Relaxed point defects in AgTaTeO6 (P312)

Each is one defect in a periodic cell, named by the atoms that it adds and removes. Nearby atoms may have rearranged, and its site needn't be the most stable one. Unless it was free, the lattice is the bulk crystal's, which may come from another functional.

One interstitial Te atom (Ag8O48Ta8Te9, charge +4), loosely relaxed in r2SCAN:
73
Lattice="0 0 -10.2044 -5.2913 -9.1648 0 -10.5826 0 0" pbc="T T T"
Ag -5.324 -0.164 -10.189
O -13.776 -9.071 -8.792
O -6.413 -7.396 -8.794
O -5.914 -4.523 -8.751
O -3.701 -2.861 -8.757
O -11.538 -1.855 -8.8
O -6.25 -1.781 -8.756
O -8.628 -9.131 -8.724
O -14.175 -6.29 -8.72
O -8.931 -2.91 -8.718
O -11.559 -7.271 -8.624
O -9.087 -6.378 -8.631
O -11.091 -4.685 -8.632
Te -7.928 -7.703 -7.651
Ta -5.343 -6.1 -7.685
Te -5.287 -3.053 -7.66
Te -10.525 -3.018 -7.652
Ta -2.62 -1.576 -7.697
Ta -7.901 -1.482 -7.684
Te -13.286 -7.609 -7.646
Ta -10.58 -6.111 -7.127
O -12.576 -9.065 -6.612
O -4.309 -7.452 -6.629
O -7.023 -6.357 -6.618
O -4.731 -4.557 -6.583
O -12.143 -2.902 -6.623
O -6.863 -2.776 -6.58
O -4.258 -1.82 -6.589
O -9.589 -1.705 -6.633
O -1.966 -0.008 -6.636
O -9.491 -7.515 -6.451
O -12.341 -6.347 -6.448
O -9.913 -4.468 -6.445
Ag -7.725 -4.453 -5.109
Ag -2.854 -4.452 -5.103
Ag -5.29 -0.251 -5.099
Ag -0.002 -0.005 -5.104
O -11.675 -7.516 -3.781
O -8.825 -6.351 -3.781
O -11.267 -4.465 -3.773
O -8.59 -9.071 -3.598
O -6.268 -7.453 -3.587
O -14.145 -6.362 -3.601
O -5.843 -4.563 -3.632
O -9.029 -2.902 -3.602
O -3.716 -2.774 -3.627
O -6.331 -1.831 -3.634
O -1.007 -1.703 -3.581
O -8.616 -0.012 -3.582
Ta -10.586 -6.112 -3.104
Te -13.236 -7.706 -2.573
Te -7.878 -7.609 -2.578
Te -5.298 -3.055 -2.559
Te -10.647 -3.016 -2.572
Ta -5.237 -6.102 -2.52
Ta -7.967 -1.582 -2.517
Ta -2.688 -1.481 -2.503
O -9.606 -7.266 -1.6
O -12.073 -6.382 -1.598
O -10.074 -4.687 -1.601
O -12.535 -9.137 -1.498
O -6.993 -6.286 -1.503
O -4.664 -4.523 -1.462
O -12.232 -2.912 -1.492
O -6.882 -2.869 -1.46
O -4.347 -1.772 -1.459
O -7.384 -9.065 -1.42
O -14.746 -7.405 -1.421
O -9.626 -1.864 -1.42
Ag -5.298 -9.154 -0.003
Te -10.575 -6.114 -0.016
Ag -7.792 -4.49 -0.006
Ag -2.798 -4.505 0

O in place of one Ag atom (Ag7O49Ta8Te8, charge -1), loosely relaxed in r2SCAN:
72
Lattice="0 0 -10.2044 -5.2913 -9.1648 0 -10.5826 0 0" pbc="T T T"
Ag -10.561 -9.128 -10.203
Ag -13.18 -4.593 -10.185
O -11.021 -0.826 -9.559
O -6.382 -7.339 -8.767
O -5.94 -4.519 -8.753
O -13.77 -9.068 -8.745
O -8.602 -9.115 -8.665
O -11.604 -7.444 -8.664
O -8.919 -6.353 -8.694
O -14.146 -6.302 -8.691
O -11.153 -4.597 -8.706
O -8.956 -2.885 -8.725
O -3.731 -2.824 -8.688
O -1.029 -1.752 -8.682
O -6.263 -1.738 -8.729
Ta -5.295 -6.112 -7.727
Ta -7.973 -1.476 -7.731
Te -13.221 -7.628 -7.613
Te -7.91 -7.63 -7.643
Ta -10.57 -6.141 -7.592
Te -10.536 -3.102 -7.601
Te -5.346 -3.052 -7.643
Ta -2.729 -1.515 -7.556
O -7.275 -9.105 -6.569
O -14.848 -7.438 -6.605
O -6.934 -6.358 -6.559
O -4.73 -4.538 -6.583
O -12.213 -2.866 -6.626
O -6.931 -2.817 -6.596
O -9.593 -1.758 -6.578
O -12.626 -9.115 -6.538
O -9.497 -7.44 -6.54
O -12.26 -6.344 -6.531
O -9.952 -4.555 -6.501
O -4.366 -1.777 -6.511
Ag -15.856 -9.138 -5.097
Ag -7.833 -4.565 -5.087
Ag -2.749 -4.602 -5.066
Ag -5.327 -0.022 -5.069
O -8.534 -9.162 -3.672
O -11.673 -7.429 -3.694
O -8.922 -6.382 -3.71
O -11.199 -4.518 -3.69
O -8.959 -2.843 -3.679
O -13.884 -9.139 -3.602
O -6.324 -7.445 -3.603
O -14.247 -6.38 -3.647
O -5.859 -4.561 -3.607
O -3.664 -2.83 -3.602
O -6.262 -1.807 -3.629
O -11.53 -1.743 -3.597
Te -7.961 -7.653 -2.612
Te -13.248 -7.637 -2.579
Ta -10.598 -6.113 -2.643
Te -10.546 -3.059 -2.592
Te -5.265 -3.062 -2.558
Ta -5.3 -6.134 -2.451
Ta -7.927 -1.538 -2.511
Ta -2.607 -1.513 -2.457
O -9.571 -7.437 -1.559
O -9.946 -4.577 -1.551
O -12.555 -9.104 -1.52
O -7.388 -9.087 -1.474
O -14.788 -7.397 -1.45
O -12.245 -6.346 -1.54
O -7.035 -6.327 -1.523
O -4.644 -4.536 -1.452
O -12.148 -2.907 -1.502
O -6.857 -2.869 -1.471
O -9.535 -1.873 -1.479
O -4.312 -1.777 -1.461
Ag -7.986 -4.605 -0.018

O in place of one Ta atom (Ag8O49Ta7Te8, charge -1, atomic moments summing to 1.9 μB), loosely relaxed in r2SCAN:
72
Lattice="0 0 -10.2044 -5.2913 -9.1648 0 -10.5826 0 0" pbc="T T T"
Ag -2.671 -4.452 -10.157
Ag -0.167 -0.046 -10.153
Ag -7.933 -4.662 -10.127
Ag -5.28 -0.055 -10.011
O -6.394 -7.706 -8.947
O -8.999 -6.444 -8.878
O -11.749 -7.451 -8.765
O -14.103 -6.252 -8.799
O -5.336 -4.772 -8.826
O -11.182 -4.527 -8.695
O -8.877 -2.954 -8.738
O -6.073 -2.092 -8.693
O -8.494 -0.089 -8.716
O -3.257 -0.017 -8.66
O -3.483 -2.873 -8.566
O -11.418 -1.76 -8.631
O -4.927 -5.99 -8.359
Te -7.826 -7.564 -7.734
Ta -10.595 -6.193 -7.731
Ta -7.733 -1.646 -7.714
Te -13.299 -7.724 -7.562
Te -10.465 -3.097 -7.606
Ta -2.536 -1.466 -7.534
Te -5.033 -3.227 -7.409
O -7.063 -6.16 -6.826
O -9.509 -7.455 -6.673
O -7.103 -0.085 -6.673
O -12.205 -6.446 -6.562
O -9.911 -4.641 -6.588
O -9.369 -1.912 -6.552
O -7.232 -9.034 -6.537
O -14.75 -7.702 -6.483
O -6.742 -2.978 -6.513
O -12.004 -2.812 -6.472
O -4.191 -1.722 -6.482
O -4.351 -4.47 -6.264
Ag -7.877 -4.774 -5.313
Ag -10.591 -9.078 -5.173
Ag -13.104 -4.576 -5.163
Ag -10.543 -0.009 -5.223
O -6.483 -7.353 -3.652
O -13.966 -9.061 -3.599
O -8.714 -9.027 -3.63
O -11.752 -7.371 -3.585
O -9.042 -6.264 -3.616
O -3.71 -6.281 -3.617
O -11.359 -4.459 -3.62
O -6.086 -4.449 -3.612
O -9.102 -2.793 -3.57
O -3.832 -2.775 -3.62
O -6.387 -1.685 -3.583
O -1.087 -1.676 -3.634
Te -8.062 -7.548 -2.552
Ta -5.405 -6.041 -2.625
Ta -2.789 -1.446 -2.601
Te -13.355 -7.572 -2.519
Ta -10.713 -6.038 -2.522
Te -10.717 -2.966 -2.543
Te -5.421 -2.985 -2.53
Ta -8.052 -1.459 -2.514
O -7.445 -9.046 -1.505
O -9.66 -7.363 -1.48
O -4.392 -7.382 -1.496
O -12.391 -6.271 -1.459
O -7.073 -6.274 -1.499
O -10.116 -4.453 -1.471
O -4.779 -4.483 -1.514
O -1.734 -2.752 -1.49
O -9.768 -1.66 -1.456
O -4.434 -1.699 -1.468
O -12.73 -9.054 -1.445
O -7.008 -2.788 -1.438

O in place of one Ta atom (Ag8O49Ta7Te8, charge -3), loosely relaxed in r2SCAN:
72
Lattice="0 0 -10.2044 -5.2913 -9.1648 0 -10.5826 0 0" pbc="T T T"
Ag -13.201 -4.566 -10.052
Ag -8.006 -4.561 -10.129
Ag -10.412 -0.111 -10.141
Ag -5.414 -0.101 -10.047
O -6.426 -7.787 -9.206
O -8.931 -6.444 -8.992
O -13.946 -6.286 -8.865
O -11.06 -4.569 -8.752
O -3.347 -0.13 -8.795
O -11.545 -7.536 -8.674
O -8.879 -2.851 -8.689
O -11.506 -1.881 -8.743
O -8.489 -0.002 -8.709
O -3.697 -2.961 -8.529
O -6.181 -1.925 -8.544
O -6.147 -4.531 -8.396
Te -7.787 -7.698 -8.023
O -5.8 -5.789 -7.783
Te -13.342 -7.512 -7.662
Ta -10.508 -6.21 -7.724
Ta -2.598 -1.57 -7.653
Te -10.478 -3.1 -7.641
Ta -7.834 -1.461 -7.567
Te -5.218 -3.113 -7.269
O -6.927 -6.212 -6.942
O -7.214 -9.1 -6.749
O -9.282 -7.399 -6.732
O -12.486 -9.071 -6.608
O -12.111 -6.336 -6.593
O -9.84 -4.595 -6.601
O -12.065 -2.871 -6.556
O -14.723 -7.549 -6.476
O -9.541 -1.808 -6.548
O -4.204 -1.635 -6.472
O -6.862 -2.713 -6.297
O -4.558 -4.311 -6.087
Ag -5.283 -9.059 -5.306
Ag -10.536 -8.987 -5.298
Ag -13.145 -4.691 -5.215
Ag -7.873 -4.602 -5.225
O -8.628 -9.105 -3.678
O -11.721 -7.413 -3.659
O -8.975 -6.331 -3.694
O -11.27 -4.489 -3.666
O -13.926 -9.099 -3.6
O -6.4 -7.405 -3.641
O -3.693 -6.316 -3.6
O -9.041 -2.815 -3.607
O -3.783 -2.822 -3.572
O -6.313 -1.732 -3.551
O -1.024 -1.72 -3.608
O -6.021 -4.494 -3.546
Te -8.01 -7.617 -2.598
Ta -10.65 -6.091 -2.624
Te -10.652 -3.027 -2.551
Ta -7.993 -1.497 -2.556
Ta -2.715 -1.503 -2.569
Te -13.303 -7.603 -2.546
Ta -5.364 -6.084 -2.527
Te -5.359 -3.028 -2.481
O -9.622 -7.423 -1.566
O -12.674 -9.085 -1.47
O -7.423 -9.095 -1.519
O -4.314 -7.414 -1.479
O -12.298 -6.324 -1.516
O -7.072 -6.319 -1.525
O -10.03 -4.54 -1.519
O -1.677 -2.85 -1.491
O -9.672 -1.771 -1.45
O -4.744 -4.522 -1.43
O -6.962 -2.81 -1.417
O -4.373 -1.741 -1.428

O in place of one Ta atom (Ag8O49Ta7Te8, charge -5), loosely relaxed in r2SCAN:
72
Lattice="0 0 -10.2044 -5.2913 -9.1648 0 -10.5826 0 0" pbc="T T T"
Ag -5.385 -0.03 -10.167
Ag -2.635 -4.536 -10.114
O -6.415 -7.82 -9.158
O -8.939 -6.447 -8.986
O -13.931 -6.261 -8.847
O -3.354 -0.132 -8.788
O -11.55 -7.539 -8.678
O -11.084 -4.574 -8.745
O -8.883 -2.868 -8.692
O -11.511 -1.873 -8.734
O -8.499 -0.005 -8.726
O -6.187 -1.923 -8.552
O -3.705 -2.953 -8.526
O -6.175 -4.517 -8.396
Te -7.805 -7.7 -8.007
O -5.832 -5.78 -7.783
Te -13.353 -7.522 -7.665
Ta -10.523 -6.218 -7.715
Te -10.485 -3.103 -7.649
Ta -2.605 -1.566 -7.641
Ta -7.841 -1.461 -7.592
Te -5.228 -3.104 -7.272
O -6.956 -6.197 -6.932
O -7.23 -9.102 -6.733
O -9.304 -7.408 -6.728
O -12.49 -9.079 -6.623
O -12.127 -6.347 -6.593
O -9.838 -4.597 -6.617
O -12.072 -2.881 -6.565
O -9.549 -1.806 -6.569
O -14.751 -7.599 -6.5
O -4.219 -1.628 -6.472
O -6.869 -2.709 -6.302
O -4.53 -4.311 -6.121
Ag -5.3 -9.088 -5.226
Ag -10.596 -9.038 -5.162
Ag -13.152 -4.671 -5.135
Ag -7.932 -4.53 -5.121
O -11.18 -4.698 -3.814
O -8.679 -9.067 -3.668
O -6.39 -7.386 -3.655
O -8.923 -6.309 -3.686
O -8.867 -2.693 -3.717
O -1.19 -1.655 -3.748
O -13.975 -9.089 -3.56
O -11.731 -7.496 -3.643
O -3.705 -6.329 -3.616
O -5.994 -4.486 -3.542
O -3.755 -2.88 -3.544
O -6.231 -1.701 -3.519
Te -8.012 -7.628 -2.611
Ta -10.643 -6.085 -2.625
Te -10.62 -3.037 -2.576
Ta -2.67 -1.513 -2.57
Te -13.294 -7.608 -2.546
Ta -5.361 -6.076 -2.531
Te -5.333 -3.008 -2.464
Ta -7.982 -1.505 -2.527
O -9.6 -7.49 -1.577
O -12.342 -6.276 -1.55
O -7.341 -9.069 -1.546
O -12.615 -9.027 -1.467
O -4.31 -7.392 -1.468
O -7.054 -6.327 -1.524
O -10.062 -4.705 -1.435
O -4.732 -4.53 -1.417
O -6.94 -2.863 -1.413
O -1.771 -2.72 -1.391
O -4.412 -1.709 -1.422
O -9.469 -1.764 -1.34
Ag -8.046 -4.563 -0.003
Ag -10.454 -0.115 -0.02

O in place of one Ta atom (Ag8O49Ta7Te8, charge -2, atomic moments summing to 0.9 μB), loosely relaxed in r2SCAN:
72
Lattice="0 0 -10.2044 -5.2913 -9.1648 0 -10.5826 0 0" pbc="T T T"
Ag -7.982 -4.588 -10.147
Ag -10.472 -0.131 -10.144
Ag -5.38 -0.073 -10.081
Ag -13.174 -4.646 -10.021
O -6.423 -7.742 -9.224
O -8.943 -6.449 -8.979
O -13.723 -9.141 -8.76
O -11.517 -1.877 -8.757
O -3.336 -0.121 -8.777
O -11.535 -7.483 -8.708
O -13.952 -6.211 -8.737
O -11.092 -4.569 -8.729
O -8.888 -2.859 -8.715
O -6.151 -1.924 -8.574
O -3.66 -2.986 -8.512
O -6.131 -4.533 -8.394
Te -7.771 -7.689 -8.025
O -5.8 -5.774 -7.754
Te -13.247 -7.558 -7.672
Ta -10.467 -6.186 -7.677
Te -10.488 -3.079 -7.65
Ta -2.594 -1.556 -7.631
Ta -7.824 -1.489 -7.641
Te -5.205 -3.112 -7.274
O -6.944 -6.178 -6.954
O -7.151 -9.081 -6.757
O -9.266 -7.41 -6.723
O -12.504 -9.089 -6.612
O -14.76 -7.558 -6.606
O -12.086 -6.388 -6.566
O -9.821 -4.569 -6.609
O -9.534 -1.771 -6.59
O -12.051 -2.846 -6.54
O -4.211 -1.612 -6.488
O -6.862 -2.687 -6.334
O -4.575 -4.291 -6.061
Ag -15.763 -9.017 -5.336
Ag -10.554 -9.007 -5.251
Ag -13.151 -4.67 -5.212
Ag -7.855 -4.578 -5.196
O -8.636 -9.127 -3.678
O -8.996 -6.348 -3.695
O -11.271 -4.508 -3.66
O -13.972 -9.102 -3.606
O -11.747 -7.419 -3.641
O -6.403 -7.42 -3.644
O -3.73 -6.336 -3.612
O -9.051 -2.829 -3.608
O -3.788 -2.827 -3.562
O -1.025 -1.734 -3.598
O -6.038 -4.493 -3.524
O -6.323 -1.732 -3.548
Te -8.022 -7.633 -2.613
Ta -10.664 -6.105 -2.604
Ta -8.006 -1.504 -2.557
Ta -2.715 -1.516 -2.554
Te -13.335 -7.604 -2.546
Ta -5.39 -6.083 -2.512
Te -10.657 -3.045 -2.549
Te -5.364 -3.026 -2.472
O -9.636 -7.444 -1.567
O -12.695 -9.084 -1.486
O -7.422 -9.101 -1.521
O -4.326 -7.401 -1.456
O -12.336 -6.312 -1.508
O -7.1 -6.322 -1.539
O -10.042 -4.551 -1.508
O -1.682 -2.88 -1.483
O -9.678 -1.787 -1.453
O -4.739 -4.525 -1.421
O -6.971 -2.81 -1.413
O -4.376 -1.742 -1.417

O in place of one Te atom (Ag8O49Ta8Te7, charge -2, atomic moments summing to 1.9 μB), loosely relaxed in r2SCAN:
72
Lattice="0 0 -10.2044 -5.2913 -9.1648 0 -10.5826 0 0" pbc="T T T"
Ag -7.969 -4.474 -10.074
Ag -10.448 -0.075 -10.066
Ag -5.344 -0.031 -10.132
O -3.679 -6.007 -9.137
O -11.283 -7.388 -8.944
O -3.712 -2.698 -8.786
O -8.376 -9.017 -8.73
O -6.137 -7.447 -8.707
O -8.686 -6.241 -8.659
O -11.165 -4.556 -8.692
O -5.926 -4.42 -8.736
O -11.499 -1.832 -8.746
O -6.251 -1.635 -8.686
O -8.673 -0.023 -8.729
O -8.916 -2.912 -8.612
Ta -4.996 -6.005 -7.946
Ta -10.553 -6.241 -7.814
Ta -2.575 -1.481 -7.729
Te -7.754 -7.544 -7.591
Te -10.49 -3.094 -7.577
Te -5.31 -2.95 -7.636
Ta -7.951 -1.234 -7.607
O -13.16 -7.219 -7.01
O -4.506 -4.425 -6.713
O -7.189 -9.108 -6.571
O -9.412 -7.442 -6.603
O -6.741 -6.331 -6.557
O -12.153 -2.808 -6.589
O -4.228 -1.691 -6.59
O -14.41 -6.919 -6.467
O -12.173 -6.324 -6.467
O -9.971 -4.55 -6.484
O -6.827 -2.851 -6.539
O -9.627 -1.713 -6.534
O -7.217 -0.144 -6.281
Ag -7.885 -4.609 -5.408
Ag -2.676 -4.496 -5.226
Ag -5.295 -0.057 -5.236
Ag -10.604 -0.04 -5.177
O -9.101 -2.942 -3.652
O -11.73 -7.548 -3.631
O -6.424 -7.527 -3.624
O -14.28 -6.411 -3.604
O -8.998 -6.449 -3.641
O -11.338 -4.621 -3.616
O -6.007 -4.603 -3.644
O -3.79 -2.914 -3.603
O -1.083 -1.866 -3.59
O -6.349 -1.836 -3.628
O -8.716 -0.017 -3.628
O -3.377 -0.037 -3.61
Ta -10.675 -6.209 -2.606
Ta -5.384 -6.174 -2.574
Te -5.398 -3.126 -2.551
Ta -8.046 -1.606 -2.634
Te -13.333 -7.716 -2.542
Te -8.022 -7.707 -2.549
Te -10.675 -3.154 -2.547
Ta -2.744 -1.595 -2.521
O -9.623 -7.522 -1.492
O -4.358 -7.522 -1.497
O -12.331 -6.449 -1.503
O -7.058 -6.418 -1.497
O -10.055 -4.643 -1.501
O -4.779 -4.605 -1.489
O -12.279 -2.952 -1.455
O -7.006 -2.929 -1.51
O -9.695 -1.874 -1.493
O -4.428 -1.835 -1.471
O -7.429 -0.059 -1.517
O -2.092 -0.03 -1.482
Ag -13.121 -4.523 -0.001

O in place of one Te atom (Ag8O49Ta8Te7, charge -4), loosely relaxed in r2SCAN:
72
Lattice="0 0 -10.2044 -5.2913 -9.1648 0 -10.5826 0 0" pbc="T T T"
Ag -15.683 -9.113 -9.98
Ag -2.78 -4.699 -10.04
Ag -7.67 -4.543 -9.971
Ag -5.399 -0.183 -10.015
O -11.232 -7.28 -9.426
O -11.164 -4.535 -8.918
O -8.458 -0.261 -8.917
O -8.696 -6.385 -8.839
O -3.123 -0.041 -8.809
O -8.885 -3.032 -8.733
O -3.643 -2.965 -8.697
O -6.156 -1.912 -8.674
O -11.501 -1.84 -8.748
O -5.742 -4.721 -8.616
O -6.172 -7.594 -8.523
O -14.104 -6.377 -8.443
Ta -10.628 -6.265 -8.104
Te -7.904 -7.678 -7.681
Te -10.45 -3.154 -7.721
Ta -2.598 -1.617 -7.696
O -13.201 -7.209 -7.629
Te -5.288 -3.217 -7.568
Ta -7.847 -1.352 -7.617
Ta -5.141 -6.35 -7.23
O -12.275 -6.325 -6.926
O -9.626 -7.556 -6.841
O -10.018 -4.68 -6.685
O -12.095 -2.911 -6.633
O -9.575 -1.851 -6.611
O -4.225 -1.914 -6.564
O -7.091 -6.38 -6.548
O -6.84 -3.069 -6.539
O -2.132 -0.035 -6.542
O -4.581 -4.632 -6.386
O -7.146 -0.255 -6.367
O -4.64 -7.443 -5.928
Ag -13.039 -4.664 -5.282
Ag -8.113 -4.566 -5.303
Ag -10.548 -9.139 -5.247
Ag -10.594 -0.254 -5.195
O -6.423 -7.357 -3.652
O -8.658 -9.057 -3.629
O -13.912 -9.027 -3.603
O -11.686 -7.303 -3.606
O -8.988 -6.275 -3.624
O -3.664 -6.208 -3.623
O -11.227 -4.465 -3.628
O -6.017 -4.44 -3.611
O -3.775 -2.779 -3.601
O -9.032 -2.739 -3.613
O -6.321 -1.68 -3.569
O -1.05 -1.717 -3.646
Te -8.003 -7.563 -2.579
Te -13.298 -7.521 -2.58
Ta -5.375 -6.033 -2.622
Te -10.628 -2.978 -2.566
Ta -10.632 -6.028 -2.455
Te -5.367 -2.98 -2.53
Ta -2.711 -1.464 -2.549
Ta -7.994 -1.413 -2.502
O -7.357 -9.05 -1.527
O -12.65 -8.991 -1.5
O -9.583 -7.383 -1.494
O -4.317 -7.336 -1.518
O -7.025 -6.289 -1.5
O -12.374 -6.187 -1.521
O -4.755 -4.475 -1.482
O -9.996 -4.444 -1.48
O -1.65 -2.789 -1.506
O -9.698 -1.671 -1.491
O -4.367 -1.713 -1.451
O -6.951 -2.76 -1.444

O in place of one Te atom (Ag8O49Ta8Te7, charge -6), loosely relaxed in r2SCAN:
72
Lattice="0 0 -10.2044 -5.2913 -9.1648 0 -10.5826 0 0" pbc="T T T"
Ag -5.3 -9.131 -10.15
Ag -13.218 -4.597 -10.157
Ag -10.722 -8.955 -9.983
Ag -7.964 -4.69 -10.005
O -8.601 -0.328 -9.229
O -12.024 -6.949 -8.775
O -3.731 -6.324 -8.807
O -5.915 -4.592 -8.832
O -9.068 -3.001 -8.801
O -6.189 -1.766 -8.825
O -1.099 -1.767 -8.758
O -8.714 -9.142 -8.717
O -6.492 -7.478 -8.707
O -9.173 -6.415 -8.744
O -3.696 -2.903 -8.696
O -11.436 -4.472 -8.551
O -13.297 -7.208 -8.183
Ta -7.94 -1.276 -7.85
Te -8.132 -7.581 -7.688
Te -5.396 -3.134 -7.74
Te -10.567 -2.996 -7.699
Ta -5.306 -6.273 -7.551
Ta -2.715 -1.53 -7.605
Ta -10.887 -6.058 -7.332
O -7.211 -6.259 -6.665
O -6.974 -2.959 -6.746
O -9.644 -1.645 -6.72
O -7.265 -0.06 -6.702
O -7.486 -9.065 -6.586
O -4.747 -4.588 -6.615
O -9.952 -4.448 -6.574
O -4.383 -1.865 -6.596
O -9.714 -7.489 -6.549
O -1.561 -2.696 -6.517
O -4.635 -7.395 -6.358
O -12.118 -6.085 -6.063
Ag -7.85 -4.474 -5.187
Ag -5.553 -0.09 -5.236
Ag -2.77 -4.491 -5.132
Ag -10.439 -0.067 -5.121
O -5.806 -4.83 -3.758
O -3.388 -2.73 -3.807
O -6.42 -1.733 -3.731
O -8.53 -9.146 -3.556
O -11.526 -7.475 -3.599
O -14.074 -6.355 -3.583
O -8.792 -6.418 -3.619
O -11.039 -4.566 -3.645
O -8.83 -2.945 -3.557
O -11.333 -1.761 -3.58
O -13.824 -9.097 -3.519
O -6.251 -7.612 -3.547
Ta -10.464 -6.141 -2.604
Ta -5.222 -6.145 -2.562
Ta -2.539 -1.596 -2.585
Te -7.839 -7.704 -2.499
Te -13.138 -7.639 -2.513
Te -10.445 -3.091 -2.532
Te -5.203 -3.094 -2.517
Ta -7.808 -1.534 -2.47
O -12.373 -9.082 -1.488
O -9.46 -7.464 -1.464
O -6.926 -6.366 -1.474
O -12.134 -6.33 -1.498
O -9.85 -4.606 -1.466
O -12.068 -2.978 -1.52
O -9.549 -1.812 -1.461
O -7.18 -9.14 -1.435
O -14.693 -7.487 -1.444
O -4.644 -4.724 -1.388
O -4.013 -1.865 -1.387
O -6.825 -2.731 -1.333

O in place of one Te atom (Ag8O49Ta8Te7, charge -8), loosely relaxed in r2SCAN:
72
Lattice="0 0 -10.2044 -5.2913 -9.1648 0 -10.5826 0 0" pbc="T T T"
Ag -13.12 -4.674 -10.086
Ag -15.66 -9.077 -9.958
Ag -7.886 -4.511 -10.021
Ag -10.829 -8.938 -9.946
O -8.308 -0.086 -9.095
O -3.742 -6.131 -8.956
O -11.5 -7.115 -8.889
O -8.512 -9.037 -8.801
O -6.34 -7.368 -8.832
O -8.904 -2.795 -8.775
O -3.637 -2.79 -8.781
O -11.494 -1.702 -8.806
O -6.123 -1.684 -8.76
O -8.837 -6.208 -8.744
O -5.931 -4.494 -8.706
O -11.198 -4.394 -8.67
Ta -2.586 -1.449 -7.77
Te -7.899 -7.473 -7.723
Ta -5.01 -6.187 -7.699
Te -10.408 -2.964 -7.675
Te -5.292 -3.034 -7.687
Ta -7.823 -1.107 -7.691
Ta -10.77 -6.108 -7.593
O -4.626 -7.99 -6.917
O -9.537 -1.575 -6.662
O -7.355 -9.048 -6.646
O -9.505 -7.418 -6.648
O -6.941 -6.299 -6.607
O -9.781 -4.355 -6.579
O -4.544 -4.444 -6.646
O -6.822 -2.801 -6.629
O -12.044 -2.641 -6.608
O -4.209 -1.75 -6.636
O -12.378 -9.154 -6.485
O -11.981 -6.018 -6.263
O -4.114 -6.865 -6.083
Ag -7.816 -4.519 -5.36
Ag -10.521 -9.155 -5.255
Ag -2.631 -4.535 -5.237
Ag -0.133 -0.155 -5.142
O -5.984 -4.929 -3.822
O -3.441 -2.854 -3.814
O -6.511 -1.745 -3.8
O -13.987 -9.126 -3.582
O -6.405 -7.711 -3.583
O -11.676 -7.508 -3.625
O -8.951 -6.542 -3.636
O -11.165 -4.624 -3.596
O -8.963 -3.008 -3.581
O -3.383 -0.104 -3.576
O -14.176 -6.334 -3.52
O -11.445 -1.857 -3.537
Ta -10.595 -6.223 -2.594
Ta -5.389 -6.221 -2.619
Te -5.342 -3.177 -2.562
Ta -2.654 -1.713 -2.57
Ta -7.923 -1.572 -2.609
Te -7.987 -7.812 -2.514
Te -13.279 -7.694 -2.531
Te -10.534 -3.164 -2.485
O -12.528 -9.161 -1.558
O -14.868 -7.596 -1.501
O -9.602 -7.576 -1.476
O -7.082 -6.459 -1.523
O -12.255 -6.423 -1.493
O -9.927 -4.688 -1.459
O -12.173 -3.067 -1.474
O -9.636 -1.863 -1.455
O -2.022 -0.077 -1.472
O -4.9 -4.789 -1.423
O -6.955 -2.785 -1.424
O -4.167 -1.984 -1.416

O in place of one Te atom (Ag8O49Ta8Te7, charge -3, atomic moments summing to 0.9 μB), loosely relaxed in r2SCAN:
72
Lattice="0 0 -10.2044 -5.2913 -9.1648 0 -10.5826 0 0" pbc="T T T"
Ag -13.083 -4.549 -10.164
Ag -10.666 -9.163 -10.108
Ag -7.985 -4.471 -10.071
Ag -10.433 -0.071 -10.066
O -3.741 -6.068 -9.158
O -11.305 -7.329 -8.941
O -3.737 -2.696 -8.795
O -8.412 -9.015 -8.737
O -6.185 -7.446 -8.729
O -11.139 -4.532 -8.691
O -5.956 -4.426 -8.717
O -11.501 -1.822 -8.747
O -6.266 -1.653 -8.683
O -8.642 -0.001 -8.71
O -8.702 -6.224 -8.633
O -8.911 -2.899 -8.585
Ta -5.021 -6.028 -7.938
Ta -10.582 -6.219 -7.774
Ta -2.593 -1.483 -7.755
Te -7.776 -7.545 -7.593
Te -10.492 -3.076 -7.566
Te -5.324 -2.959 -7.63
Ta -7.949 -1.223 -7.598
O -13.173 -7.228 -6.999
O -4.508 -4.431 -6.723
O -7.225 -9.119 -6.584
O -9.43 -7.443 -6.598
O -12.166 -2.798 -6.598
O -4.224 -1.708 -6.591
O -14.437 -6.92 -6.47
O -6.739 -6.379 -6.532
O -12.186 -6.311 -6.456
O -9.998 -4.529 -6.457
O -6.817 -2.838 -6.505
O -9.639 -1.688 -6.524
O -7.198 -0.144 -6.27
Ag -7.883 -4.616 -5.439
Ag -2.685 -4.498 -5.241
Ag -5.269 -0.08 -5.234
Ag -0.028 -0.001 -5.203
O -8.983 -6.447 -3.65
O -5.983 -4.612 -3.656
O -9.095 -2.941 -3.656
O -11.712 -7.552 -3.633
O -6.409 -7.532 -3.631
O -14.258 -6.414 -3.603
O -11.334 -4.62 -3.618
O -3.776 -2.92 -3.609
O -1.076 -1.865 -3.601
O -6.338 -1.842 -3.631
O -8.694 -0.022 -3.631
O -3.359 -0.037 -3.616
Te -8.009 -7.709 -2.558
Ta -10.663 -6.21 -2.616
Ta -5.366 -6.178 -2.578
Te -10.669 -3.148 -2.554
Te -5.387 -3.134 -2.559
Ta -8.035 -1.614 -2.638
Te -13.314 -7.724 -2.544
Ta -2.736 -1.595 -2.516
O -14.926 -7.531 -1.509
O -9.603 -7.511 -1.5
O -12.311 -6.463 -1.504
O -7.042 -6.422 -1.508
O -10.047 -4.639 -1.51
O -4.776 -4.611 -1.493
O -12.265 -2.938 -1.46
O -6.997 -2.941 -1.52
O -9.683 -1.877 -1.496
O -4.421 -1.844 -1.482
O -7.418 -0.069 -1.515
O -2.088 -0.028 -1.485
